Relaxed point defects in LiN3H4O6 (C2/c)

Each is one defect in a periodic cell, named by the atoms that it adds and removes. Nearby atoms may have rearranged, and its site needn't be the most stable one. Unless it was free, the lattice is the bulk crystal's, which may come from another functional.

F in place of one O atom (FH32Li8N24O47, charge +1), loosely relaxed in r2SCAN+rVV10:
112
Lattice="-2.5806 7.6132 5.447 -2.5806 -7.6132 5.447 9.8545 0 5.4406" pbc="T T T"
O 1.888 -0.249 3.76
H 1.031 0.321 3.855
N 4.014 -0.215 4.018
N 2.944 0.552 3.96
F -0.308 0.924 4.031
N -1.852 -4.035 4.098
O -0.567 -2.087 4.143
O 2.784 1.749 4.088
N -0.877 4.109 4.133
N -0.694 -3.314 4.201
H 2.967 -2.271 4.185
Li -1.899 -0.512 4.211
N 5.244 0.458 4.163
H -0.224 1.967 4.169
O 0.284 -4.091 4.33
O 6.166 -0.358 4.324
O 0.108 3.282 4.273
H 1.917 -3.391 4.424
O 2.852 -3.145 4.584
O -1.732 6.926 6.175
O 4.449 3.129 6.334
H -0.824 7.271 6.31
O -1.682 -0.683 6.395
Li 9.18 0.544 6.385
H 5.36 3.467 6.453
H -1.71 6.022 6.539
H -0.768 -0.378 6.57
O 0.918 0.309 6.599
H -1.696 -1.609 6.697
O 7.881 2.116 6.656
H 4.474 2.224 6.693
O 1.604 5.941 6.737
O 1.762 -1.688 6.844
N 1.9 -0.468 6.753
N 3.059 0.251 6.834
Li -3.205 0.567 6.818
N -3.22 4.12 6.797
Li 2.918 4.321 6.81
O -1.962 -5.538 6.877
H 1.527 -5.401 6.926
N -2.082 -4.305 6.898
Li 3.054 -3.285 6.871
O 4.387 -1.669 6.851
N 4.234 -0.449 6.94
H 1.403 2.144 6.938
O -1.908 2.193 6.853
N -2.055 3.417 6.901
O -1.099 -3.536 7.035
O -1.081 4.208 7.011
H 0.601 -4.179 7.119
H 7.83 -1.522 7.07
O 5.196 0.348 7.09
H 0.542 3.421 7.131
H 6.916 -0.286 7.226
O 1.454 3.077 7.215
O 1.507 -4.502 7.3
O 7.846 -0.582 7.324
O 3.262 -3.114 9.112
O -2.985 0.681 9.063
O 3.127 4.473 9.087
H 4.17 -3.461 9.227
H -2.063 0.375 9.192
H 4.045 4.15 9.188
O 5.864 -4.146 9.287
O -0.412 -0.363 9.291
O 5.685 3.439 9.252
N 6.83 -3.349 9.431
H 3.308 -2.194 9.434
H -2.989 1.599 9.387
N 6.667 4.202 9.374
H 3.144 5.376 9.446
O 6.581 5.426 9.413
H 6.367 -5.991 9.495
O 2.814 -5.945 9.543
Li 1.678 -4.208 9.503
O -3.237 -2.302 9.511
O 6.67 -2.128 9.495
N 0.569 0.412 9.454
O 0.43 1.633 9.536
N 7.819 3.445 9.494
H 5.488 -7.26 9.593
H 0.055 -2.164 9.623
N 1.725 -0.304 9.563
O 3.046 1.617 9.625
Li 1.723 3.19 9.634
N 2.893 0.396 9.682
H 6.368 1.578 9.674
O 6.378 -6.922 9.796
H -0.766 -3.467 9.801
O 3.862 -0.398 9.823
O 0.125 -3.092 9.921
H 5.524 0.305 9.907
O 6.425 0.674 10.026
O 1.952 3.076 11.876
O 4.481 -3.475 12.002
O -1.774 0.354 11.987
H 2.861 3.422 11.998
O 4.494 4.193 12.038
N 5.449 -4.272 12.095
N -0.815 -0.451 12.132
N 6.622 -3.582 12.213
H 1.987 2.155 12.191
N 5.468 3.409 12.17
O 1.644 -1.699 12.279
H 5.128 -1.611 12.337
N 0.356 0.24 12.275
O 5.332 2.187 12.262
N 1.514 -0.479 12.378
H 4.224 -0.377 12.552
O 2.493 0.292 12.563
O 5.139 -0.7 12.684
Li 5.362 -0.566 14.842

F in place of one O atom (FH32Li8N24O47, charge -1), loosely relaxed in r2SCAN+rVV10:
112
Lattice="-2.5806 7.6132 5.447 -2.5806 -7.6132 5.447 9.8545 0 5.4406" pbc="T T T"
O 0.783 -0.564 0.956
Li -0.596 0.656 1.785
O 2.225 -0.582 3.83
H 0.514 0.169 3.834
O -0.314 0.679 3.771
N 3.162 0.255 3.941
O 2.97 1.467 3.914
O -0.566 -2.125 4.139
N 4.353 -0.386 4.112
N -0.767 -3.342 4.156
Li -1.846 -0.43 4.24
N 5.474 0.391 4.193
H -0.036 1.584 4.203
O 0.172 -4.18 4.258
H 2.755 -2.301 4.257
H 1.885 -3.563 4.423
O 6.484 -0.333 4.371
O 2.791 -3.225 4.573
H 1.646 3.547 4.616
F 0.499 2.721 4.828
O -1.708 -0.625 6.385
O 4.479 3.031 6.374
H -0.789 -0.315 6.526
H 5.391 3.374 6.465
H -0.859 7.31 6.513
O 0.889 0.29 6.615
Li 2.921 4.245 6.625
H -1.711 -1.544 6.713
N 1.855 -0.499 6.728
H 4.517 2.12 6.715
O 1.63 5.892 6.72
H -1.813 6.106 6.651
Li 2.975 -3.356 6.784
O 1.715 -1.724 6.778
N 3.028 0.203 6.804
Li -3.218 0.607 6.808
O -1.9 2.243 6.775
H 1.407 2.254 6.826
N -2.045 3.465 6.838
H 1.365 -5.459 6.915
N -2.067 -4.179 6.919
O 4.318 -1.737 6.906
H 7.809 -1.533 6.88
N 4.182 -0.512 6.931
O -1.895 -5.398 6.984
O -1.094 -3.383 6.965
O 7.919 2.163 6.97
H 0.593 3.506 7.042
O -1.093 4.261 7.01
H 0.52 -4.17 7.105
O 5.158 0.275 7.056
O 1.423 -4.535 7.219
H 6.855 -0.351 7.159
O 7.783 -0.639 7.262
O 1.436 3.093 7.324
O 3.041 -3.141 9.146
O -3.056 0.689 9.065
O 3.229 4.449 9.136
O 5.757 -3.941 9.228
H -2.191 0.251 9.199
H 4.139 4.093 9.213
H 3.983 -3.364 9.275
O -2.574 -2.29 9.26
O -0.405 -0.39 9.287
O 5.904 3.547 9.278
N 7.98 4.271 9.273
N 6.765 -3.213 9.412
N -3.796 -2.186 9.442
H 2.956 -2.219 9.441
N 0.552 0.402 9.449
H -2.926 1.611 9.355
Li 1.685 3.23 9.361
N 6.65 4.562 9.362
O 2.966 -5.995 9.526
H 6.28 -5.754 9.495
Li 1.565 -4.443 9.493
N 7.896 -3.986 9.476
O 6.686 -1.993 9.546
N 1.741 -0.278 9.521
H 3.296 5.358 9.474
O 6.172 5.702 9.476
H -0.339 -2.645 9.64
N 2.887 0.458 9.621
O 0.396 1.62 9.577
O 2.997 1.686 9.554
H 6.493 1.739 9.606
H 5.457 -7.042 9.808
O 6.358 -6.666 9.821
O 3.884 -0.297 9.753
H 5.573 0.498 9.804
O 6.49 0.816 9.923
O -0.072 -3.487 10.037
O 4.487 -3.511 11.884
O -1.745 0.304 11.998
O 1.917 3.046 11.985
H 2.83 3.392 12.02
O 4.487 4.203 11.97
H 5.185 -1.611 12.14
N -0.783 -0.502 12.129
N 5.476 3.437 12.099
N 5.469 -4.251 12.157
N 6.618 -3.522 12.155
O 1.664 -1.77 12.186
O 5.352 2.211 12.204
N 6.629 4.159 12.156
N 1.543 -0.551 12.318
N 0.389 0.181 12.26
H 1.976 2.113 12.253
H 4.228 -0.435 12.447
O 5.168 -0.697 12.47
O 2.527 0.214 12.486
Li 5.188 -0.328 15.173

F in place of one O atom (FH32Li8N24O47, atomic moments summing to 0.9 μB), loosely relaxed in r2SCAN+rVV10:
112
Lattice="-2.5806 7.6132 5.447 -2.5806 -7.6132 5.447 9.8545 0 5.4406" pbc="T T T"
Li -0.598 0.614 1.576
O -0.321 0.706 3.659
O 2.201 -0.509 3.827
H 0.537 0.256 3.79
H -0.124 1.648 3.936
N 3.152 0.308 3.968
O 2.975 1.524 4.011
O -0.589 -2.131 4.115
Li -1.851 -0.463 4.146
N 4.333 -0.357 4.1
N -1.236 5.237 4.067
N -0.784 -3.348 4.158
H 2.735 -2.283 4.226
N 5.465 0.398 4.208
O 0.166 -4.172 4.263
F 0.445 3.058 4.275
H 1.834 -3.521 4.417
O 6.461 -0.346 4.388
H 1.804 3.775 4.408
O 2.751 -3.204 4.548
O -1.746 6.978 6.266
O -1.687 -0.651 6.377
H -0.823 7.286 6.409
H -0.768 -0.331 6.5
O 4.496 3.037 6.463
H 5.409 3.379 6.527
O 0.894 0.31 6.56
Li 2.94 4.239 6.641
H -1.752 6.073 6.633
H -1.665 -1.577 6.684
N 1.856 -0.488 6.712
O -1.893 2.213 6.739
O 1.654 5.885 6.715
O -1.892 -5.424 6.839
N -3.212 -3.509 6.833
Li 2.972 -3.342 6.774
O 1.699 -1.708 6.786
N 3.025 0.208 6.818
Li -3.186 0.584 6.797
H 4.543 2.113 6.765
N -2.051 3.431 6.834
H 1.413 -5.468 6.911
N -2.042 -4.206 6.928
O 4.312 -1.735 6.863
H 7.788 -1.577 6.913
N 4.179 -0.512 6.937
H 1.402 2.158 6.851
O -1.071 -3.414 7.036
O 7.923 2.18 6.986
H 0.559 3.442 6.982
O -1.098 4.234 6.984
H 0.544 -4.199 7.118
H 6.846 -0.377 7.149
O 5.161 0.262 7.096
O 1.451 -4.55 7.236
O 1.428 3.06 7.222
O 7.774 -0.669 7.261
O 3.086 -3.128 9.133
O -2.966 0.71 9.08
O 3.092 4.469 9.102
H -2.068 0.336 9.204
H 3.997 4.127 9.207
O 5.739 -3.982 9.302
H 4.029 -3.349 9.261
O -0.406 -0.445 9.29
Li 1.605 3.215 9.342
O 5.801 3.575 9.293
Li 1.648 -4.443 9.429
N 6.745 -3.242 9.447
N 0.547 0.366 9.433
H -2.895 1.638 9.378
N 6.543 4.558 9.402
N 7.882 -4.002 9.503
H 2.99 -2.217 9.455
N 1.737 -0.296 9.54
O 0.361 1.584 9.504
O 2.962 1.691 9.54
N 7.925 4.165 9.487
H 3.118 5.374 9.453
O 6.177 5.72 9.466
O 2.986 -5.989 9.557
H 6.246 -5.772 9.605
H -0.012 -2.468 9.631
O -2.605 -2.375 9.57
O 6.655 -2.02 9.561
N 2.872 0.465 9.64
H 6.474 1.664 9.612
O 3.866 -0.284 9.812
H 5.548 0.438 9.816
H 5.435 -7.078 9.86
O 6.334 -6.693 9.912
O 0.1 -3.362 9.993
O 6.465 0.757 9.956
O 1.883 3.034 11.949
O 4.503 -3.457 12.043
O -1.724 0.303 11.992
H 2.8 3.365 11.995
O 4.479 4.144 11.964
N -0.766 -0.507 12.128
N 5.469 3.387 12.125
N 5.486 -4.222 12.24
O 1.689 -1.762 12.235
N 6.622 4.119 12.18
H 5.179 -1.587 12.327
N 0.401 0.184 12.266
H 1.923 2.111 12.251
O 5.353 2.165 12.252
N 1.558 -0.542 12.351
O 2.543 0.222 12.529
H 4.231 -0.391 12.562
O 5.157 -0.686 12.701
Li 5.211 -0.241 14.977

F in place of one O atom (FH32Li8N24O47, charge +1), loosely relaxed in HSE06:
112
Lattice="-2.5806 7.6132 5.447 -2.5806 -7.6132 5.447 9.8545 0 5.4406" pbc="T T T"
O 1.92 -0.221 3.791
H 1.067 0.34 3.875
N 4.032 -0.191 4.018
N 2.969 0.562 3.976
F -0.27 0.954 4.038
N -1.892 -4.026 4.095
O -0.631 -2.095 4.133
O 2.812 1.75 4.099
N -0.838 4.129 4.148
N -0.749 -3.312 4.19
H 2.953 -2.287 4.165
Li -1.959 -0.541 4.218
N 5.251 0.462 4.155
H -0.193 1.97 4.175
O 0.23 -4.068 4.316
O 6.16 -0.355 4.3
O 0.133 3.315 4.286
H 1.905 -3.404 4.406
O 2.837 -3.159 4.556
O -1.719 6.943 6.196
H -0.815 7.284 6.335
O -1.706 -0.687 6.379
Li 9.173 0.537 6.391
O 4.474 3.128 6.356
H -0.798 -0.367 6.54
H 5.376 3.477 6.469
H -1.703 6.039 6.547
O 0.898 0.291 6.608
O 7.881 2.133 6.636
H -1.704 -1.605 6.693
N 1.872 -0.478 6.739
H 4.51 2.224 6.705
O 1.74 -1.689 6.807
O 4.335 -1.668 6.823
N 3.023 0.223 6.819
Li -3.216 0.562 6.822
N -3.222 4.094 6.803
Li 2.951 4.305 6.83
O 1.657 5.942 6.762
O -1.987 -5.531 6.89
H 1.512 -5.41 6.923
N -2.095 -4.308 6.905
Li 3.036 -3.299 6.858
N 4.189 -0.459 6.91
O -1.924 2.191 6.858
H 1.418 2.158 6.941
N -2.066 3.405 6.903
O -1.113 -3.557 7.035
O 5.147 0.326 7.041
O -1.097 4.182 7.011
H 0.602 -4.183 7.125
H 7.813 -1.514 7.066
H 0.566 3.432 7.139
H 6.897 -0.282 7.198
O 1.473 3.087 7.213
O 1.504 -4.512 7.289
O 7.821 -0.575 7.31
O 3.253 -3.108 9.097
O -2.989 0.689 9.068
O 3.153 4.446 9.129
H 4.155 -3.46 9.208
H -2.075 0.368 9.187
H 4.064 4.114 9.224
O 5.845 -4.148 9.285
O -0.416 -0.354 9.3
O 5.745 3.461 9.277
N 6.799 -3.358 9.424
H 3.302 -2.19 9.411
N 0.555 0.415 9.445
H -2.976 1.604 9.387
N 6.721 4.213 9.397
O 6.631 5.426 9.447
O 2.821 -5.951 9.549
H 6.353 -6.016 9.509
Li 1.695 -4.195 9.513
O -3.206 -2.29 9.53
O 6.633 -2.147 9.479
O 0.419 1.627 9.512
N 7.864 3.479 9.505
H 3.181 5.347 9.48
H 5.48 -7.284 9.602
H 0.092 -2.166 9.635
N 1.706 -0.281 9.553
O 3.009 1.616 9.599
Li 1.717 3.192 9.642
N 2.863 0.405 9.654
H 6.36 1.578 9.665
O 6.364 -6.943 9.808
H -0.73 -3.46 9.825
O 3.826 -0.377 9.781
O 0.159 -3.089 9.932
H 5.508 0.314 9.889
O 6.408 0.672 10.004
O 1.947 3.084 11.859
O 4.501 -3.473 12.017
O -1.732 0.326 12.012
H 2.85 3.436 11.973
O 4.513 4.176 12.039
N 5.456 -4.267 12.097
N -0.773 -0.461 12.148
N 6.621 -3.596 12.223
H 1.99 2.168 12.173
O 5.338 2.187 12.231
N 5.476 3.399 12.163
O 1.664 -1.693 12.319
N 0.385 0.222 12.269
H 5.116 -1.606 12.352
N 1.532 -0.482 12.384
O 2.5 0.287 12.547
H 4.233 -0.364 12.569
O 5.14 -0.697 12.692
Li 5.372 -0.553 14.852

F in place of one O atom (FH32Li8N24O47, atomic moments summing to 0.8 μB), loosely relaxed in HSE06:
112
Lattice="-2.5806 7.6132 5.447 -2.5806 -7.6132 5.447 9.8545 0 5.4406" pbc="T T T"
O 1.96 -0.203 3.832
H 0.627 0.408 3.918
N 4.081 -0.218 4.038
N 2.971 0.533 3.976
F -0.301 0.755 3.991
N -1.893 -4.035 4.097
O -0.636 -2.104 4.14
N 5.276 0.421 4.142
O 2.878 1.742 4.077
N -0.749 -3.319 4.2
H 2.944 -2.22 4.188
Li -1.937 -0.514 4.167
O 0.225 -4.077 4.334
O 6.212 -0.388 4.26
H -0.156 2.493 4.302
O 0.212 3.406 4.331
N -0.859 4.28 4.273
H 1.938 -3.384 4.371
O 2.866 -3.125 4.515
O -1.759 6.912 6.269
O -1.749 -0.693 6.385
Li 9.172 0.533 6.415
O 4.502 3.121 6.352
H -0.839 7.206 6.395
H -0.84 -0.382 6.546
H 5.399 3.479 6.487
O 0.876 0.289 6.626
H -1.784 6.001 6.598
H -1.769 -1.602 6.723
N 1.851 -0.481 6.73
O 7.884 2.143 6.665
H 4.55 2.214 6.693
Li 3.027 -3.309 6.835
O 1.726 -1.695 6.771
O 4.314 -1.666 6.832
N 3 0.223 6.817
O -1.931 2.156 6.81
N -3.203 4.078 6.834
O 1.699 5.906 6.785
O -1.993 -5.534 6.915
H 1.5 -5.435 6.884
N -2.095 -4.311 6.913
N 4.166 -0.455 6.899
N -2.06 3.368 6.924
Li 3.02 4.303 6.932
O -1.113 -3.56 7.031
H 7.782 -1.525 7.012
O 5.126 0.327 7.021
H 1.466 2.17 6.964
H 0.603 -4.202 7.114
O -1.092 4.126 7.106
O 1.515 -4.527 7.223
H 6.874 -0.289 7.166
H 0.599 3.432 7.166
O 7.793 -0.592 7.282
O 1.504 3.088 7.273
O 3.238 -3.138 9.082
O -3.057 0.689 9.059
O 3.279 4.429 9.088
H 4.142 -3.484 9.196
H -2.148 0.374 9.207
H 4.193 4.084 9.206
O 5.842 -4.155 9.274
O -0.428 -0.315 9.297
O 5.766 3.372 9.283
N 6.798 -3.368 9.418
O -3.153 -2.165 9.389
H 3.282 -2.221 9.4
N 0.547 0.445 9.444
H -3.071 1.597 9.393
N 6.749 4.17 9.406
H 3.311 5.344 9.407
H 6.325 -6.067 9.51
O 2.88 -5.988 9.543
O 6.639 -2.156 9.467
N 1.69 -0.27 9.534
O 0.429 1.658 9.525
N 7.889 3.544 9.457
O 6.584 5.4 9.499
Li 1.712 -4.289 9.567
H 0.143 -2.173 9.602
N 2.855 0.399 9.636
O 3.019 1.609 9.591
Li 1.763 3.235 9.569
H 5.444 -7.329 9.666
H 6.321 1.617 9.655
O 6.338 -6.982 9.833
H -0.67 -3.466 9.813
O 3.814 -0.388 9.756
O 0.22 -3.091 9.904
H 5.524 0.312 9.854
O 6.413 0.694 9.96
O 1.965 3.11 11.838
O 4.512 -3.464 11.981
O -1.735 0.267 11.993
H 2.867 3.463 11.952
O 4.531 4.192 12.044
N 5.463 -4.257 12.101
N -0.763 -0.494 12.149
H 2.011 2.189 12.142
N 6.63 -3.592 12.213
N 0.381 0.218 12.248
Li 6.603 0.553 12.243
O 5.33 2.193 12.212
N 5.489 3.405 12.158
O 1.702 -1.665 12.293
H 5.073 -1.617 12.354
N 1.543 -0.457 12.354
H 4.194 -0.364 12.546
O 2.501 0.331 12.493
O 5.105 -0.693 12.649
Li 5.335 -0.667 14.834
